Relaxed point defects in Sr2HfTiO6 (Pc)

Each is one defect in a periodic cell, named by the atoms that it adds and removes. Nearby atoms may have rearranged, and its site needn't be the most stable one. Unless it was free, the lattice is the bulk crystal's, which may come from another functional.

Hf in place of one Sr atom (Hf9O48Sr15Ti8, charge +2), loosely relaxed in r2SCAN:
80
Lattice="8.001 -5.6625 5.6662 8.001 5.6625 5.6662 -0.0202 0 11.3331" pbc="T T T"
Sr 3.824 -1.413 2.853
O 3.87 1.641 3.033
O 1.982 -0.108 4.14
O 5.816 0.291 4.64
Sr 3.795 1.455 5.648
Sr 7.879 -4.26 5.694
O 3.803 -1.545 5.713
Hf 5.865 -1.411 5.733
O 7.986 -1.307 5.735
Sr 7.952 1.415 5.663
O 8.009 4.497 5.819
O 5.921 -3.122 6.861
O 5.933 2.538 6.922
O 2.026 0.093 7.051
O 9.702 2.905 7.237
O 9.81 -2.639 7.339
O 5.764 -0.319 7.503
Ti 9.957 -4.127 8.427
O 7.991 -4.399 8.491
Sr 3.754 -1.506 8.465
Sr 7.98 -1.423 8.544
Ti 9.883 1.45 8.462
O 11.794 1.63 8.547
Sr 7.946 4.296 8.524
Sr 11.811 -1.411 8.615
O 7.927 1.135 8.628
Hf 5.869 1.412 8.578
O 3.753 1.707 8.727
O 5.965 -2.529 9.712
O 6.195 3.049 9.729
O 2.174 -0.06 9.906
O 10.03 -0.053 9.938
O 9.761 2.787 10.024
O 9.767 -2.878 10.069
O 13.731 0.242 10.216
O 5.22 0.451 10.446
Hf 3.381 1.427 10.871
Ti 9.87 4.288 11.202
Sr 7.93 -4.243 11.27
Ti 9.864 -1.373 11.275
O 7.892 -1.145 11.28
Sr 8.018 1.446 11.326
O 11.814 -1.585 11.397
Hf 5.82 -1.369 11.414
Hf 13.896 -1.409 11.399
Sr 11.783 1.453 11.351
Hf 5.876 4.161 11.389
O 7.965 4.485 11.417
O 3.781 -1.712 11.533
O 2.311 0.455 12.44
O 6.049 -3.066 12.535
O 6.29 2.648 12.679
O 9.968 0.026 12.777
O 9.689 -2.785 12.883
O 9.755 2.811 12.863
O 13.796 -0.276 13.091
O 5.845 -0.303 13.153
Ti 9.779 -4.254 14.014
Ti 9.877 1.396 14.093
Sr 7.939 4.188 14.106
O 7.918 -4.51 14.228
Sr 7.934 -1.396 14.188
Sr 11.796 -1.392 14.158
Hf 5.898 1.412 14.233
Hf 13.878 1.415 14.224
O 11.807 1.543 14.242
O 8.002 1.169 14.379
O 5.977 -2.576 15.38
O 6.103 3.073 15.443
O 10.11 -0.187 15.659
O 9.765 2.827 15.703
O 9.747 -3.09 15.847
O 13.728 0.2 15.89
Ti 9.892 4.188 16.944
O 11.861 -2.194 16.975
Ti 9.853 -1.404 17.04
Sr 11.824 1.435 17.037
O 10.059 0.059 18.392
O 13.58 -0.242 18.661
Hf 13.841 1.408 19.86

Ti in place of one O atom (Hf8O47Sr16Ti9, charge +4), loosely relaxed in r2SCAN:
80
Lattice="8.001 -5.6625 5.6662 8.001 5.6625 5.6662 -0.0202 0 11.3331" pbc="T T T"
O 1.82 0.107 1.323
O 3.825 1.443 2.764
Ti 1.99 1.126 2.858
O 2.101 -0.251 4.201
O 5.734 0.243 4.476
Hf 5.823 -1.427 5.638
Sr 7.869 1.535 5.576
Sr 7.981 -4.214 5.663
O 3.795 -1.588 5.821
Sr 3.826 1.321 5.793
O 7.988 4.124 5.751
O 6.089 -3.037 6.892
O 5.745 2.646 6.891
O 9.84 0.193 6.985
O 1.892 0.124 7.129
O 5.67 -0.092 7.231
O 10.073 2.983 7.24
O 9.521 -2.733 7.996
Sr 7.789 -0.821 7.955
Ti 9.913 1.577 8.349
Sr 3.768 -1.353 8.472
O 7.955 1.559 8.457
Sr 7.943 4.23 8.542
Sr 11.688 -1.428 8.56
Hf 5.815 1.496 8.57
O 11.759 1.196 8.698
O 3.796 1.356 8.751
O 8.018 -4.424 9.073
O 6.353 -2.47 9.6
Ti 8.487 -2.557 9.692
O 5.838 3.16 9.689
O 9.51 -0.866 9.867
O 1.77 -0.093 9.903
O 9.886 2.607 10.096
O 6.071 0.23 10.169
O 13.979 0.321 10.276
O 3.86 -1.347 11.234
O 11.822 -1.317 11.326
Sr 3.84 1.405 11.326
Sr 7.95 1.442 11.343
Ti 9.889 4.11 11.27
O 7.953 4.236 11.289
Hf 5.927 -1.456 11.355
Hf 13.922 -1.391 11.359
Sr 11.894 1.45 11.398
O 8.019 -1.959 11.555
Sr 7.799 -4.578 11.686
Ti 9.992 -1.393 11.673
O 5.624 -3.126 12.526
O 5.938 2.505 12.463
O 9.835 0.173 12.651
O 9.787 2.924 12.909
O 6.033 -0.281 12.992
O 10.106 -2.69 13.065
O 14.021 -0.195 13.062
Sr 3.95 -1.421 14.103
Ti 9.881 -4.261 14.196
O 7.938 -4.108 14.225
Sr 7.95 -1.445 14.228
Sr 11.958 -1.327 14.222
Hf 5.903 1.429 14.176
Hf 13.936 1.441 14.245
Ti 9.888 1.543 14.163
O 11.872 1.568 14.157
Sr 7.96 4.23 14.22
O 7.974 1.387 14.317
O 5.803 -2.554 15.315
O 5.907 3.107 15.343
O 10.045 -0.113 15.462
O 9.893 2.751 15.709
O 9.866 -2.918 15.913
O 13.654 0.268 15.922
Ti 9.894 -1.288 16.831
O 7.924 -1.265 16.915
Ti 9.882 4.29 16.918
Sr 11.721 1.434 16.994
Hf 13.823 -1.434 17.083
O 11.75 -1.503 17.278
O 14.033 -0.275 18.743
Hf 13.821 1.389 19.897

Ti in place of one O atom (Hf8O47Sr16Ti9, charge +6), loosely relaxed in r2SCAN:
80
Lattice="8.001 -5.6625 5.6662 8.001 5.6625 5.6662 -0.0202 0 11.3331" pbc="T T T"
O 1.81 0.147 1.309
Ti 1.992 1.118 2.804
O 3.8 1.479 2.776
Sr 3.971 -1.415 2.879
O 2.102 -0.132 4.243
O 5.753 0.213 4.46
Sr 7.841 1.554 5.558
Hf 5.858 -1.444 5.661
O 3.819 -1.551 5.808
Sr 3.909 1.279 5.837
O 7.992 4.153 5.752
O 6.115 -3.069 6.892
O 5.754 2.665 6.92
O 1.897 0.088 7.128
O 5.749 -0.101 7.237
O 10.106 3.044 7.219
Sr 7.94 -0.76 7.892
O 9.446 -2.774 8.111
Ti 9.938 1.646 8.324
Sr 11.686 -1.406 8.54
Sr 3.772 -1.338 8.461
O 7.993 1.583 8.46
Hf 5.849 1.471 8.586
Sr 7.924 4.208 8.58
O 11.747 1.215 8.739
O 3.816 1.345 8.708
O 8.028 -4.401 9.306
O 6.41 -2.355 9.49
Ti 8.217 -2.596 9.735
O 5.844 3.136 9.708
O 9.426 -0.98 9.908
O 1.789 -0.078 9.901
O 9.905 2.706 10.057
O 6.102 0.233 10.203
O 13.96 0.31 10.283
O 3.871 -1.352 11.188
O 11.797 -1.331 11.278
Sr 3.843 1.418 11.289
Sr 7.952 1.516 11.337
O 7.946 4.214 11.315
Ti 9.896 4.158 11.3
Hf 5.858 -1.43 11.397
Hf 13.917 -1.394 11.356
Sr 11.887 1.489 11.385
O 8.035 -2.196 11.536
Ti 9.996 -1.34 11.674
Sr 7.741 -4.692 11.799
O 5.629 -3.136 12.518
O 5.916 2.496 12.473
O 9.83 0.175 12.624
O 9.814 2.919 12.889
O 10.113 -2.736 12.954
O 6.028 -0.303 13.002
O 14.016 -0.206 13.084
Ti 9.889 -4.267 14.181
O 7.941 -4.141 14.241
Sr 7.931 -1.474 14.24
Sr 11.957 -1.417 14.207
Hf 5.898 1.429 14.178
Hf 13.875 1.398 14.22
Ti 9.871 1.568 14.174
O 11.885 1.611 14.167
Sr 7.945 4.226 14.227
O 7.978 1.39 14.283
O 5.833 -2.573 15.334
O 10.073 -0.091 15.409
O 5.925 3.076 15.374
O 9.869 2.762 15.697
O 9.888 -2.888 15.816
O 13.653 0.27 15.927
Ti 9.916 -1.269 16.761
Sr 7.954 -4.203 16.923
O 7.966 -1.274 16.893
Ti 9.862 4.288 16.899
Sr 11.722 1.446 16.982
Hf 13.793 -1.45 17.088
O 11.731 -1.539 17.272
O 9.875 0.241 18.289
O 13.968 -0.304 18.769
Hf 13.795 1.382 19.91

Ti in place of one O atom (Hf8O47Sr16Ti9, charge +5, atomic moments summing to 0.8 μB), loosely relaxed in r2SCAN:
80
Lattice="8.001 -5.6625 5.6662 8.001 5.6625 5.6662 -0.0202 0 11.3331" pbc="T T T"
Sr 3.976 -1.422 2.828
Ti 1.982 1.1 2.8
O 3.808 1.45 2.787
O 2.092 -0.182 4.216
O 5.759 0.23 4.474
Sr 7.852 1.543 5.572
Hf 5.843 -1.436 5.652
O 3.806 -1.558 5.803
Sr 3.876 1.297 5.816
O 7.993 4.142 5.753
O 6.09 -3.051 6.896
O 5.75 2.651 6.903
O 1.89 0.103 7.115
O 5.709 -0.1 7.237
O 10.088 3.018 7.227
Sr 7.863 -0.799 7.94
O 9.514 -2.762 8.071
Ti 9.924 1.617 8.337
Sr 3.779 -1.348 8.469
O 7.973 1.567 8.461
Sr 11.694 -1.416 8.551
Hf 5.832 1.482 8.576
Sr 7.924 4.217 8.565
O 11.753 1.209 8.718
O 3.804 1.346 8.721
O 8.016 -4.44 9.125
O 6.393 -2.461 9.59
Ti 8.373 -2.595 9.729
O 5.834 3.143 9.701
O 9.502 -0.943 9.893
O 1.778 -0.087 9.892
O 9.891 2.661 10.075
O 6.086 0.227 10.181
O 13.968 0.315 10.279
O 3.864 -1.356 11.203
O 11.808 -1.322 11.314
Sr 3.849 1.41 11.301
Sr 7.944 1.489 11.344
Ti 9.889 4.144 11.29
O 7.945 4.231 11.302
Hf 5.904 -1.447 11.376
Hf 13.917 -1.392 11.36
Sr 11.894 1.476 11.395
O 8.017 -2.011 11.571
Sr 7.759 -4.619 11.732
Ti 9.986 -1.338 11.691
O 5.624 -3.131 12.529
O 5.921 2.503 12.47
O 1.81 0.132 12.625
O 9.836 0.186 12.644
O 9.804 2.927 12.896
O 10.109 -2.723 12.988
O 6.018 -0.288 13.001
O 14.012 -0.206 13.072
Ti 9.882 -4.264 14.185
O 7.938 -4.127 14.225
Sr 7.932 -1.458 14.233
Sr 11.957 -1.372 14.216
Hf 5.896 1.43 14.179
Hf 13.913 1.418 14.236
Ti 9.883 1.567 14.176
O 11.873 1.588 14.167
Sr 7.949 4.233 14.22
O 7.976 1.393 14.295
O 5.824 -2.565 15.328
O 10.051 -0.096 15.438
O 5.916 3.093 15.359
O 9.876 2.756 15.702
O 9.878 -2.9 15.851
O 13.649 0.263 15.926
Ti 9.903 -1.276 16.797
O 7.947 -1.283 16.917
Ti 9.877 4.285 16.899
Sr 7.951 -4.204 16.951
Sr 11.724 1.443 16.99
Hf 13.805 -1.441 17.085
O 11.738 -1.522 17.276
O 9.845 0.213 18.308
O 13.999 -0.286 18.753
Hf 13.808 1.386 19.903

Ti in place of one Sr atom (Hf8O48Sr15Ti9, charge +2), loosely relaxed in r2SCAN:
80
Lattice="8.001 -5.6625 5.6662 8.001 5.6625 5.6662 -0.0202 0 11.3331" pbc="T T T"
Sr 3.794 -1.402 2.883
O 3.821 1.48 3.009
O 1.826 -0.098 4.219
O 5.922 0.274 4.578
O 3.777 -1.479 5.507
Sr 3.874 1.374 5.607
Hf 5.883 -1.457 5.719
Sr 7.977 1.299 5.686
O 8.031 4.667 5.735
O 7.9 -1.258 6.002
O 6.05 2.628 6.834
O 5.577 -3.023 6.958
O 2.073 0.121 7.041
O 9.821 2.895 7.187
O 5.568 -0.171 7.333
O 9.918 -2.704 7.362
Ti 1.994 1.402 8.322
Ti 9.862 -4.263 8.4
Sr 3.829 -1.54 8.492
O 7.951 1.224 8.451
Ti 9.859 1.318 8.506
Hf 5.897 1.43 8.531
Sr 7.96 4.298 8.477
O 7.938 -4.276 8.6
Sr 7.963 -1.467 8.55
Sr 11.77 -1.5 8.55
O 11.832 1.501 8.691
O 3.786 1.647 8.742
O 5.956 -2.545 9.695
O 6.064 3.12 9.676
O 1.791 -0.111 9.848
O 9.882 -0.072 9.89
O 9.715 2.756 10.013
O 9.838 -2.879 10.161
O 5.86 0.286 10.223
O 14.294 0.489 10.367
Ti 9.875 4.225 11.197
Sr 7.977 -4.294 11.277
O 3.797 -1.506 11.302
Ti 9.882 -1.416 11.295
O 11.879 -1.343 11.258
Sr 7.924 1.417 11.331
Hf 5.894 -1.408 11.366
Hf 13.912 -1.356 11.389
O 7.959 -1.285 11.443
Sr 3.783 1.391 11.387
Sr 11.741 1.449 11.357
O 7.94 4.345 11.516
O 5.989 -3.127 12.524
O 5.904 2.545 12.523
O 1.993 0.108 12.739
O 9.987 0.068 12.758
O 9.931 2.839 12.877
O 9.833 -2.725 12.974
O 5.749 -0.273 13.069
O 13.761 -0.292 13.12
Sr 7.962 4.074 14.03
Sr 7.919 -1.361 14.15
Ti 9.887 1.383 14.094
Sr 11.793 -1.346 14.241
O 7.944 1.343 14.156
Hf 5.861 1.413 14.224
Hf 13.893 1.411 14.193
O 7.971 -4.518 14.261
O 11.766 1.4 14.436
O 5.958 -2.496 15.3
O 5.991 3.172 15.351
O 9.77 -0.299 15.592
O 9.719 2.738 15.76
O 13.846 0.283 15.935
Ti 8.256 -4.852 16.149
O 9.334 -3.265 16.079
O 11.747 -1.643 16.896
Hf 13.845 -1.429 17.037
Sr 11.813 1.344 17.017
Ti 9.921 4.07 17.048
Ti 9.773 -1.481 17.068
O 10.031 0.067 18.406
O 13.678 -0.286 18.77
Hf 13.834 1.437 19.86

Ti in place of one Sr atom (Hf8O48Sr15Ti9, charge +1, atomic moments summing to 0.9 μB), loosely relaxed in r2SCAN:
80
Lattice="8.001 -5.6625 5.6662 8.001 5.6625 5.6662 -0.0202 0 11.3331" pbc="T T T"
O 1.915 0.144 1.361
Sr 3.796 -1.402 2.883
O 3.801 1.458 2.958
O 1.842 -0.106 4.229
O 5.873 0.301 4.6
O 3.783 -1.461 5.602
Sr 3.817 1.38 5.619
Hf 5.887 -1.456 5.708
Sr 7.972 1.315 5.674
O 7.996 4.519 5.735
O 7.915 -1.26 5.916
O 5.953 2.59 6.814
O 5.645 -3.046 6.935
O 2.022 0.117 7.073
O 9.865 2.905 7.215
O 9.883 -2.699 7.338
O 5.683 -0.233 7.39
Ti 9.84 -4.235 8.375
Sr 3.813 -1.507 8.476
Sr 11.757 -1.478 8.521
Sr 7.933 -1.432 8.495
O 7.952 1.293 8.46
Ti 9.875 1.339 8.47
Hf 5.893 1.43 8.538
Sr 7.977 4.289 8.47
O 7.935 -4.276 8.65
O 11.837 1.45 8.703
O 3.805 1.608 8.712
O 5.934 -2.536 9.689
O 6.056 3.137 9.665
O 1.84 -0.125 9.888
O 9.836 -0.077 9.887
O 9.757 2.766 10.044
O 9.857 -2.885 10.14
O 5.877 0.296 10.246
O 14.24 0.477 10.394
Ti 9.875 4.246 11.224
Sr 7.98 -4.287 11.296
Ti 9.876 -1.42 11.273
O 11.86 -1.316 11.26
Sr 7.949 1.417 11.331
Sr 11.75 1.442 11.342
O 3.805 -1.478 11.361
Hf 5.896 -1.413 11.373
Hf 13.895 -1.382 11.378
Sr 3.764 1.391 11.353
O 7.957 -1.327 11.463
O 7.941 4.33 11.532
O 5.957 -3.147 12.514
O 5.897 2.514 12.498
O 9.967 0.078 12.753
O 9.876 -2.733 12.94
O 9.908 2.843 12.904
O 5.786 -0.298 13.095
O 13.786 -0.313 13.128
Ti 9.957 -4.234 14.052
Ti 9.885 1.376 14.094
Sr 7.987 4.156 14.081
Sr 7.941 -1.403 14.153
Sr 11.81 -1.376 14.225
O 7.939 1.339 14.205
Hf 5.859 1.411 14.219
Hf 13.894 1.406 14.194
O 7.961 -4.426 14.268
O 11.778 1.406 14.404
O 5.912 -2.482 15.284
O 5.947 3.181 15.321
O 9.817 -0.274 15.571
O 9.772 2.713 15.785
O 9.506 -3.173 15.926
O 13.841 0.285 15.951
Ti 8.197 -4.879 16.28
O 11.765 -1.626 16.939
Ti 9.787 -1.534 16.976
Hf 13.857 -1.434 17.047
Sr 11.797 1.345 17.001
Ti 9.926 4.095 17.011
O 10.005 0.083 18.399
O 13.715 -0.307 18.789
Hf 13.86 1.427 19.87
